Relaxed point defects in YHfN2 (R-3m)

Each is one defect in a periodic cell, named by the atoms that it adds and removes. Nearby atoms may have rearranged, and its site needn't be the most stable one. Unless it was free, the lattice is the bulk crystal's, which may come from another functional.

Sr in place of one Hf atom (Hf15N32SrY16), relaxed in r2SCAN:
64
Lattice="6.5938 -3.8069 -5.4715 0 7.6138 -5.4715 6.5938 3.8069 5.4715" pbc="T T T"
N 6.598 1.907 -9.44
N 4.95 4.76 -9.44
N 8.245 4.76 -9.44
Hf 4.951 2.858 -8.199
Hf 8.244 2.858 -8.199
Hf 6.597 5.71 -8.199
N 6.598 3.809 -6.964
Y 4.95 -0.951 -5.47
Y 3.301 1.906 -5.47
Y 6.598 1.902 -5.462
Y 1.651 4.762 -5.47
Y 4.946 4.763 -5.462
Y 8.25 4.763 -5.461
N 3.292 -0.012 -3.968
N 6.598 -0.008 -3.972
N 9.903 -0.012 -3.968
N 4.818 2.782 -4.025
N 8.377 2.781 -4.026
N 1.636 2.857 -3.968
N 11.56 2.857 -3.968
N 3.292 5.717 -3.972
N 9.903 5.717 -3.972
N 6.597 5.864 -4.026
N 4.941 8.582 -3.968
N 8.254 8.582 -3.968
Hf 3.301 -1.901 -2.735
Hf 4.947 0.95 -2.735
Hf 8.248 0.95 -2.734
Hf 0.004 3.809 -2.735
Hf 3.296 3.809 -2.735
Sr 6.598 3.809 -2.734
Hf 9.899 3.809 -2.734
Hf 4.947 6.668 -2.734
Hf 8.249 6.668 -2.734
N 4.941 -0.964 -1.5
N 8.254 -0.964 -1.501
N 3.293 1.901 -1.496
N 9.903 1.901 -1.497
N 1.636 4.761 -1.501
N 11.559 4.761 -1.501
N 3.292 7.63 -1.501
N 6.597 7.626 -1.497
N 9.903 7.63 -1.501
N 6.597 1.754 -1.443
N 4.817 4.837 -1.443
N 8.378 4.837 -1.442
Y 0.004 0.002 0.002
Y 3.299 0.002 0.001
Y 6.598 0.002 0.001
Y 9.897 0.002 0.002
Y 1.651 2.856 0.001
Y 4.946 2.855 -0.007
Y 8.25 2.856 -0.007
Y 3.301 5.713 0.001
Y 6.598 5.717 -0.007
Y 4.95 8.57 0.002
N 6.598 3.809 1.495
Hf 3.301 1.906 2.737
Hf 6.598 1.908 2.73
Hf 4.951 4.76 2.73
Hf 8.244 4.759 2.73
N 4.95 2.858 3.971
N 8.245 2.858 3.972
N 6.598 5.711 3.972

Sr in place of one N atom (Hf16N31SrY16), relaxed in r2SCAN:
64
Lattice="6.5938 -3.8069 -5.4715 0 7.6138 -5.4715 6.5938 3.8069 5.4715" pbc="T T T"
Y 6.586 3.803 -10.882
N 6.593 1.84 -9.469
N 4.89 4.789 -9.469
N 8.246 4.761 -9.471
Sr 7.442 4.296 -7.195
Y 3.315 1.914 -5.482
Y 9.844 1.926 -5.49
Y 11.545 4.75 -5.454
Y 6.59 7.562 -5.49
Y 9.886 7.623 -5.455
Y 6.593 1.879 -5.447
Y 4.924 4.77 -5.447
Y 8.376 4.836 -5.035
N 3.247 0.025 -3.983
N 9.887 -0.005 -3.967
N 6.559 0.126 -4.05
N 1.645 2.8 -3.983
N 11.523 2.827 -3.96
N 3.388 5.617 -4.05
N 4.939 8.565 -3.967
N 8.21 8.566 -3.96
N 4.935 2.849 -3.949
N 8.25 2.837 -3.876
N 6.582 5.726 -3.877
N 9.947 5.743 -3.869
Hf 6.354 -1.552 -2.941
Hf 1.834 6.279 -2.941
Hf 11.533 0.943 -2.731
Hf 4.886 1.005 -2.732
Hf 8.248 0.983 -2.722
Hf 3.313 3.729 -2.732
Hf 6.58 3.799 -2.709
Hf 9.914 3.774 -2.672
Hf 11.466 6.62 -2.747
Hf 4.976 6.652 -2.722
Hf 8.225 6.698 -2.672
Hf 6.583 9.516 -2.731
N 4.864 -0.881 -1.515
N 8.233 -0.925 -1.534
N 3.273 1.889 -1.479
N 6.574 1.908 -1.477
N 9.879 1.875 -1.488
N 1.669 4.653 -1.515
N 4.939 4.739 -1.477
N 11.534 4.724 -1.497
N 3.316 7.592 -1.534
N 6.563 7.618 -1.488
N 9.858 7.627 -1.497
N 8.235 4.755 -1.447
Y 3.292 -0.009 -0.03
Y 4.936 2.85 0.009
Y 8.224 2.844 0.016
Y 1.638 2.855 -0.03
Y 11.494 2.863 -0.047
Y 6.575 5.7 0.016
Y 8.227 8.522 -0.047
N 6.575 3.796 1.505
Hf 3.312 1.912 2.727
Hf 9.868 1.904 2.734
Hf 8.214 4.742 2.735
Hf 6.583 7.594 2.734
N 4.926 2.844 3.971
N 8.209 2.853 3.965
N 6.575 5.683 3.965
